Relaxed structures: amorphous Si51Ca49 oxynitride with 33% N

A learned potential made each cell by melting and quenching, and DFT then relaxed it at 0 K.

A cell of the glass, with its volume free (Ca21N18O38Si22), relaxed in r2SCAN+rVV10:
99
Lattice="10.9931 0 0 0 10.9931 0 0 0 10.9931" pbc="T T T"
Si 7.165 6.978 0.041
Si 1.868 7.224 0.243
N 2.964 8.543 0.165
Ca 8.171 10.329 0.214
N 8.879 6.97 0.38
Ca 0.754 1.252 0.598
Ca 8.65 2.596 0.659
O 4.293 5.369 0.939
N 6.305 3.386 1.158
O 4.276 10.581 1.255
N 6.837 6.214 1.577
Si 3.022 9.545 1.574
Si 5.655 4.896 1.686
O 1.483 6.548 1.687
Ca 0.672 4.308 1.81
Si 8.591 6.159 1.87
N 1.524 10.323 1.983
Ca 4.33 1.716 2.094
O 10.539 2.404 2.108
Ca 5.726 8.69 2.133
O 9.124 4.649 2.164
O 7.553 10.061 2.537
Ca 0.354 8.305 2.731
O 8.473 1.457 2.978
N 2.223 1.862 3.029
O 9.293 7.047 3.042
N 3.552 8.644 2.962
Ca 3.294 6.142 3.155
Si 1.557 0.364 3.331
O 5.292 4.69 3.278
Si 7.328 0.366 3.485
Si 10.035 1.869 3.551
Ca 7.324 3.451 3.619
O 2.027 4.374 3.606
N 5.835 1.067 3.664
O 10.99 0.578 3.946
O 6.221 7.828 4.133
Si 2.323 2.95 4.355
Ca 8.376 8.609 4.404
Si 3.147 9.14 4.515
Ca 9.84 5.433 4.604
O 2.45 10.673 4.602
O 10.45 8.817 4.667
N 9.738 2.943 4.84
O 7.888 0.007 5.012
O 3.936 2.581 4.981
O 7.57 5.186 4.997
N 1.935 8.143 5.102
Si 5.299 1.631 5.175
Ca 5.072 4.635 5.537
O 3.269 5.829 5.531
Si 5.748 8.13 5.606
O 6.405 2.73 5.667
N 1.445 2.786 5.79
N 4.353 9.047 5.766
Si 0.423 8.566 5.928
Si 10.846 3.04 6.163
Si 2.313 6.889 6.265
O 6.955 9.111 6.293
N 5.41 0.406 6.437
Si 7.5 5.905 6.421
Si 7.019 10.769 6.396
N 0.543 6.839 6.492
O 6.044 6.777 6.543
Ca 1.524 0.565 6.574
N 8.815 6.862 6.698
O 10.328 4.53 6.905
Ca 8.113 2.57 7.133
N 0.343 9.686 7.168
Si 4.446 10.098 7.165
Si 10.245 6.221 7.393
O 10.446 2.054 7.454
O 7.143 4.682 7.492
O 7.887 0.252 7.64
O 3.008 7.356 7.66
O 3.132 10.658 7.924
Ca 7.416 8.258 8.364
O 5.296 9.349 8.366
Ca 9.904 10.917 8.496
Ca 1.604 8.656 8.74
N 10.303 6.254 9.049
Ca 10.645 3.896 9.207
Si 7.069 4.653 9.167
O 5.808 3.587 9.423
Ca 4.373 7.287 9.511
O 8.389 3.794 9.599
N 6.672 6.223 9.614
O 9.237 8.864 9.577
O 2.333 6.205 10.08
Si 9.955 7.472 10.138
Ca 4.687 10.843 10.088
Ca 3.142 4.136 10.372
O 9.787 0.805 10.637
O 6.681 1.166 10.642
O 4.223 2.096 10.767
Si 5.809 2.553 10.752
O 1.106 3.355 10.799
O 0.397 7.98 10.817
O 6.559 8.51 10.919

A cell of the glass, with its volume free (Ca21N18O36Si21), relaxed in r2SCAN+rVV10:
96
Lattice="10.8501 0 0 0 10.8501 0 0 0 10.8501" pbc="T T T"
Ca 9.728 10.463 0.09
Ca 1.583 5.45 0.537
N 10.231 6.205 0.541
Si 7.36 1.255 0.574
O 3.944 2.369 0.584
Ca 8.881 4.259 0.62
Ca 5.214 4.394 0.729
Si 1.718 8.895 0.831
O 5.598 6.63 1.269
N 5.931 0.601 1.367
N 10.753 2.959 1.584
N 8.632 0.931 1.685
O 1.888 7.49 1.744
O 7.112 8.84 1.715
Si 4.621 1.619 1.817
Si 9.57 6.829 1.901
O 3.328 4.953 2.032
O 4.59 9.111 2.169
Ca 1.519 1.229 2.335
N 8.069 6.225 2.348
Si 6.722 7.254 2.301
O 1.332 9.717 2.271
Si 5.961 9.996 2.288
Si 9.513 2.095 2.518
O 3.631 0.769 2.722
O 4.95 3.028 2.856
Ca 3.903 6.936 3.036
N 10.207 7.945 3.029
O 8.677 3.375 3.131
Si 1.016 8.236 3.075
Si 3.51 3.866 3.23
Ca 8.833 10.02 3.52
O 2.22 3.016 3.553
N 10.338 1.207 3.779
N 6.027 7.34 3.861
N 6.382 10.279 3.913
Ca 7.134 4.721 4.032
Ca 3.691 10.013 4.131
Ca 0.224 3.708 4.175
O 3.881 4.809 4.542
N 1.977 8.098 4.452
Si 6.333 8.753 4.757
O 0.529 5.734 4.874
Si 10.052 1.209 5.434
Ca 9.365 6.973 5.512
O 7.792 8.587 5.453
Si 1.42 6.877 5.606
O 2.789 0.544 5.663
Ca 6.634 1.03 5.8
O 9.794 10.323 5.845
O 8.621 1.815 5.895
O 5.211 9.119 5.94
O 8.09 5.117 5.966
Si 3.526 4.741 6.183
Ca 1.16 9.74 6.297
N 0.408 1.903 6.397
Si 2.117 1.786 6.582
N 2.648 6.198 6.604
O 0.378 7.686 6.578
N 2.762 3.358 6.769
O 5.043 4.998 6.762
Si 9.14 9.777 7.34
Ca 6.579 8.086 7.542
Ca 4.114 10.338 7.524
O 7.684 10.595 7.473
Si 8.143 4.958 7.574
O 8.865 8.265 7.791
O 2.561 8.718 7.895
O 2.433 1.004 8.045
Ca 0.831 4.351 8.122
O 9.623 5.353 8.069
Si 2.886 7.093 8.142
Ca 9.254 1.771 8.212
O 7.662 3.487 8.164
O 6.968 5.951 8.233
Si 5.33 5.485 8.326
O 10.266 10.405 8.346
N 5.823 1.492 8.395
N 4.491 6.901 8.705
Si 6.712 0.117 8.876
O 5.751 9.649 8.973
O 1.755 6.399 9.15
Si 6.42 2.943 9.214
Ca 10.43 7.244 9.176
Ca 3.492 2.561 9.279
N 5.212 4.147 9.304
Ca 1.506 10.363 9.327
O 10.064 2.986 9.781
N 7.838 0.34 10.048
O 1.618 3.524 10.2
Ca 4.924 8.383 10.709
O 0.424 8.868 10.724
O 0.777 0.995 10.84
Si 0.395 2.596 10.829
N 7 2.84 10.846
O 2.941 9.386 10.813

A cell of the glass, with its volume free (Ca20N18O37Si22), relaxed in r2SCAN+rVV10:
97
Lattice="10.9374 0 0 0 10.9374 0 0 0 10.9374" pbc="T T T"
Ca 8.071 8.67 0.081
N 9.481 6.59 0.186
N 3.304 8.272 0.318
Ca 10.832 0.35 0.442
Ca 5.158 3.879 0.378
O 3.441 2.279 0.55
Ca 0.495 4.756 0.477
Si 10.872 7.581 0.454
Ca 6.928 0.705 0.802
O 7.875 4.447 0.839
N 4.633 10.671 0.798
O 9.068 2.029 0.862
O 2.549 5.609 1.044
Si 8.732 5.77 1.403
Si 6.094 6.7 1.391
Si 4.182 9.152 1.392
Si 4.173 1.195 1.602
O 5.548 2.097 1.843
O 5.474 8.187 1.899
O 7.909 9.914 1.919
O 0.394 7.618 2.039
N 5.345 5.392 2.073
O 7.64 6.806 2.113
O 9.786 5.009 2.386
O 10.351 10.766 2.708
Ca 3.363 6.589 2.881
O 3.345 9.194 2.865
Si 8.779 10.697 3.049
N 3.425 0.992 3.077
Ca 8.529 3.281 3.258
O 7.974 1.126 3.455
Ca 0.791 9.22 3.677
Si 5.545 5.048 3.758
Ca 10.824 6.301 3.798
Ca 6.595 8.613 3.821
Si 3.681 10.506 3.878
Ca 5.39 1.99 4.119
O 3.946 4.375 4.051
N 6.639 3.983 4.439
O 5.418 6.604 4.361
O 8.554 9.839 4.452
O 5.161 10.316 4.531
O 1.886 7.053 4.561
O 2.462 10.254 5.004
O 9.88 2.794 5.119
N 10.045 7.902 5.432
N 1.619 3.576 5.516
Si 3.189 4.077 5.504
Ca 8.475 1.176 5.715
O 10.386 5.276 5.827
Si 0.039 3.698 5.877
Si 8.774 8.948 5.874
O 4.167 2.785 6.11
Si 2.427 6.856 6.08
O 7.238 8.356 6.054
N 3.417 5.528 6.434
Ca 5.345 7.122 6.492
O 3.291 8.259 6.464
Si 10.412 6.737 6.609
Si 2.816 9.871 6.575
Ca 6.258 4.036 6.799
N 8.963 10.159 7.023
O 1.1 6.824 7.097
N 3.875 0.025 7.289
O 1.469 9.872 7.447
Ca 6.184 10.013 7.426
N 6.041 1.646 7.512
Si 4.314 1.689 7.451
O 8.326 4.33 7.54
O 10.86 3.334 7.556
Ca 1.082 1.1 7.953
O 9.614 6.988 7.972
N 8.705 1.749 8.061
Si 9.334 3.298 8.195
O 5.956 5.861 8.245
Ca 2.185 4.712 8.381
Si 8.981 0.064 8.466
O 5.117 8.323 8.65
N 3.413 2.487 8.658
Ca 0.135 8.648 8.707
Si 7.098 1.56 8.831
O 10.422 0.026 9.169
Ca 8.134 5.859 9.178
Si 5.254 6.851 9.37
N 7.509 10.84 9.395
Ca 3.568 9.966 9.635
O 3.734 6.149 9.678
O 9.466 3.774 9.801
O 1.931 0.654 10.098
Si 2.579 2.158 10.096
N 6.921 2.649 10.114
O 1.402 3.274 10.119
N 1.068 6.93 10.248
N 6.336 6.817 10.671
Si 2.645 6.795 10.85
Si 8.344 3.129 10.875
O 10.362 9.065 10.924

A cell of the glass, with its volume free (Ca21N18O36Si21), relaxed in r2SCAN+rVV10:
96
Lattice="10.8541 0 0 0 10.8541 0 0 0 10.8541" pbc="T T T"
N 4.007 3.39 0.144
Ca 0.951 5.958 0.133
O 2.797 1.102 0.187
Si 4.425 1.77 0.24
N 9.675 8.02 0.441
O 3.512 9.553 0.467
Si 6.477 7.838 0.812
Si 0.202 9.031 0.895
Si 8.721 9.502 0.865
Si 9.31 3.586 1.014
Ca 6.887 0.714 1.184
Ca 1.833 3.008 1.155
O 7.572 6.559 1.189
O 7.769 3.239 1.43
N 9.921 5.116 1.388
O 10.254 2.238 1.508
Ca 4.852 5.094 1.576
Si 9.18 6.634 1.578
N 7.236 9.188 1.57
O 1.236 8.073 1.654
O 4.86 1.457 1.833
O 5.234 7.398 1.794
N 10.118 10.137 1.869
O 2.541 5.057 2.253
Si 9.911 0.891 2.472
Ca 3.149 7.577 2.562
Ca 3.395 10.747 2.557
O 8.385 1.028 2.98
O 2.338 1.821 3.053
O 9.422 7.225 3.076
O 5.618 4.318 3.458
Ca 7.233 7.914 3.564
O 10.825 1.031 3.836
Ca 7.531 3.066 3.754
Si 1.928 4.863 3.803
Ca 0.367 8.401 3.959
N 0.72 3.72 4.15
Si 1.194 2.098 4.193
Ca 4.294 2.587 4.209
O 1.384 6.357 4.168
O 7.646 5.656 4.373
O 2.625 8.855 4.419
O 4.31 0.232 4.531
Si 6.082 5.362 4.631
Ca 9.888 5.414 4.663
O 5.341 6.805 4.825
O 3.141 4.553 4.886
O 6.729 9.692 4.887
Ca 8.617 0.457 5.219
O 6.383 1.476 5.299
Si 5.686 10.85 5.333
O 9.889 9.544 5.356
O 8.903 3.093 5.497
O 1.894 1.646 5.615
Ca 3.164 6.833 5.59
O 5.92 4.345 5.894
Ca 2.798 10.46 6.134
N 10.522 7.208 6.532
Ca 6.317 8.173 6.661
Si 9.837 8.742 6.743
Ca 1.807 3.539 6.774
O 5.24 10.433 6.891
Si 8.888 2.798 7.079
O 1.937 5.828 7.33
O 8.446 1.231 7.396
O 8.382 8.732 7.445
Si 6.196 4.593 7.48
Ca 6.067 1.608 7.786
N 10.402 3.025 7.821
O 7.517 3.544 7.818
Si 0.417 6.518 7.845
O 10.835 9.667 7.827
N 6.712 6.142 7.901
N 4.847 3.79 8.217
N 4.28 7.374 8.184
Si 2.83 6.68 8.569
N 2.634 10.246 8.699
N 1.406 7.61 8.868
Si 1.225 9.3 8.85
N 10.37 5.642 8.953
Ca 9.881 0.712 9.07
Si 5.65 6.721 9.142
Ca 8.514 7.176 9.113
Si 10.459 3.968 9.215
Ca 4.964 9.757 9.298
Si 4.24 4.416 9.694
O 2.883 5.469 9.673
N 5.596 1.162 10.05
N 6.378 8.025 9.98
O 9.179 3.405 10.198
Ca 6.858 3.531 10.195
O 0.873 3.694 10.176
N 5.433 5.484 10.26
N 0.838 9.938 10.444
Si 2.513 10.466 10.421
O 8.581 10.67 10.605

A cell of the glass, with its volume free (Ca21N18O38Si22), relaxed in r2SCAN+rVV10:
99
Lattice="11.0239 0 0 0 11.0239 0 0 0 11.0239" pbc="T T T"
O 1.149 8.873 0.082
Ca 3.326 8.45 0.18
N 5.684 9.804 0.317
N 10.468 10.967 0.447
Si 3.402 5.31 0.69
N 10.256 5.305 0.712
O 7.033 7.434 0.911
O 6.796 4.56 1.038
O 2.291 6.427 1.135
N 3.01 3.701 1.156
O 4.726 6.229 1.171
Ca 9.458 7.365 1.21
O 8.198 1.398 1.257
Si 9.157 0.121 1.446
Si 6.32 6.011 1.491
Si 6.665 9.028 1.515
O 3.224 10.281 1.506
Si 4.787 10.538 1.75
N 8.234 9.67 1.811
O 5.29 1.024 1.995
Ca 8.848 3.608 1.999
Ca 1.095 10.104 2.08
Ca 0.921 4.691 2.232
Ca 4.74 3.053 2.743
N 5.578 9.382 2.771
N 9.73 0.131 3.135
O 6.571 6.275 3.083
N 10.206 8.273 3.182
O 10.816 2.724 3.323
Ca 7.049 0.707 3.442
Ca 3.182 7.047 3.428
Si 9.093 9.526 3.38
O 7.239 2.899 3.646
O 4.303 5.001 3.86
O 1.258 0.533 3.982
Si 10.779 1.243 3.954
O 8.944 4.85 3.966
N 1.061 6.228 4.161
Si 0.455 7.798 4.229
N 1.816 8.902 4.188
Si 5.607 5.808 4.405
O 8.028 9.342 4.578
O 4.203 2.369 4.732
Ca 8.33 6.922 4.721
Si 7.835 3.903 4.798
O 4.99 7.185 4.94
Si 2.029 10.409 4.943
O 3.6 10.88 5.01
Ca 5.538 9.29 5.136
Ca 10.757 4.683 5.334
N 6.643 4.976 5.416
O 6.008 0.523 5.519
O 10.267 1.128 5.505
Si 4.476 1.112 5.68
O 10.755 8.144 5.751
N 8.598 3.162 6.151
Ca 4.035 4.034 6.159
O 1.469 10.389 6.462
O 9.358 6.053 6.56
Si 9.946 2.285 6.696
Ca 2 7.882 6.675
O 4.023 8.944 6.844
N 0.356 3.083 7.049
Ca 10.307 10.262 7.037
Si 10.051 7.396 7.104
Ca 7.316 1.335 7.171
N 4.132 1.626 7.282
O 8.914 8.474 7.519
Ca 7.321 4.837 7.667
O 4.876 5.479 7.715
O 2.271 4.929 7.772
O 9.435 1.231 7.861
O 0.311 7.341 8.055
Ca 2.261 0.527 8.285
O 6.255 3.012 8.436
Si 1.07 3.833 8.368
Si 4.229 8.597 8.359
Si 3.579 5.723 8.609
Si 5.093 1.874 8.65
N 3.245 7.367 8.943
O 5.845 8.769 8.853
N 6.142 0.589 9.137
O 0.341 10.476 9.055
O 10.974 4.756 9.19
O 3.852 9.969 9.348
Ca 7.92 7.865 9.383
N 1.699 2.708 9.519
O 8.515 5.75 9.514
Si 5.508 10.22 9.72
Ca 10.503 1.645 9.848
O 4.282 2.251 10.062
N 3.466 4.906 10.071
Ca 0.848 6.736 10.115
Si 9.628 4.782 10.253
O 9.788 8.53 10.329
O 9.011 3.266 10.354
Si 10.922 9.702 10.42
Si 3.006 3.253 10.47
Ca 6.891 2.512 10.747
